Relaxed point defects in BaRu6O12 (P4/n)

Each is one defect in a periodic cell, named by the atoms that it adds and removes. Nearby atoms may have rearranged, and its site needn't be the most stable one. Unless it was free, the lattice is the bulk crystal's, which may come from another functional.

One O vacancy (Ba4O47Ru24, net moment 1 μB), relaxed in r2SCAN:
75
Lattice="0 0 9.4522 9.8833 0 0 0 9.8833 0" pbc="T T T"
O 9.08 2.059 0.743
Ru 9.125 4.009 0.655
Ru 5.767 0.982 0.784
O 5.836 2.902 0.795
O 5.934 5.462 0.798
O 1.995 5.743 0.774
Ru 3.912 5.723 0.781
O 9.291 6.002 0.774
O 5.495 8.844 0.785
Ru 1.006 9.037 0.777
O 2.922 8.97 0.787
O 8.883 9.35 0.789
Ba 2.516 2.438 1.231
O 1.012 0.494 2.341
Ru 8.896 0.832 2.348
O 0.507 3.952 2.308
O 6.983 0.898 2.359
O 4.457 0.958 2.357
Ru 5.987 4.12 2.366
O 7.881 4.054 2.394
O 3.974 4.411 2.357
Ru 0.797 5.934 2.352
O 4.025 6.929 2.357
O 0.887 7.853 2.365
Ru 4.146 8.836 2.364
Ba 7.427 7.415 2.784
Ru 5.762 1.016 3.942
O 9 2.019 3.936
O 5.859 2.916 3.94
Ru 9.096 3.919 3.942
O 5.922 5.451 3.93
Ru 3.899 5.718 3.941
O 1.995 5.828 3.937
O 9.37 5.92 3.934
O 2.948 8.942 3.938
O 5.467 8.878 3.931
Ru 1.05 9.082 3.94
O 8.918 9.406 3.926
O 1.006 0.498 5.529
Ru 8.877 0.816 5.519
O 6.975 0.922 5.519
O 4.454 0.953 5.516
O 7.891 4.018 5.488
Ru 6.006 4.137 5.512
O 3.983 4.411 5.516
Ru 0.791 5.957 5.518
O 4.005 6.922 5.522
O 0.918 7.862 5.512
Ru 4.159 8.819 5.511
O 0.51 3.965 5.561
Ba 2.512 2.443 6.621
Ru 5.766 1.007 7.086
O 9.068 2.042 7.127
O 5.845 2.922 7.082
O 5.907 5.44 7.094
O 1.98 5.739 7.101
Ru 3.894 5.722 7.09
O 9.332 5.964 7.094
O 5.464 8.883 7.1
Ru 1.026 9.041 7.094
O 2.938 8.962 7.089
O 8.913 9.378 7.092
Ru 9.12 3.985 7.215
Ba 7.425 7.419 8.283
O 1.032 0.506 8.665
Ru 8.904 0.812 8.665
O 6.99 0.886 8.661
O 4.418 1.004 8.666
Ru 5.897 4.13 8.669
O 7.819 4.135 8.66
O 3.879 4.365 8.667
Ru 0.707 5.77 8.668
O 4.049 6.948 8.661
O 0.854 7.805 8.659
Ru 4.147 8.869 8.667
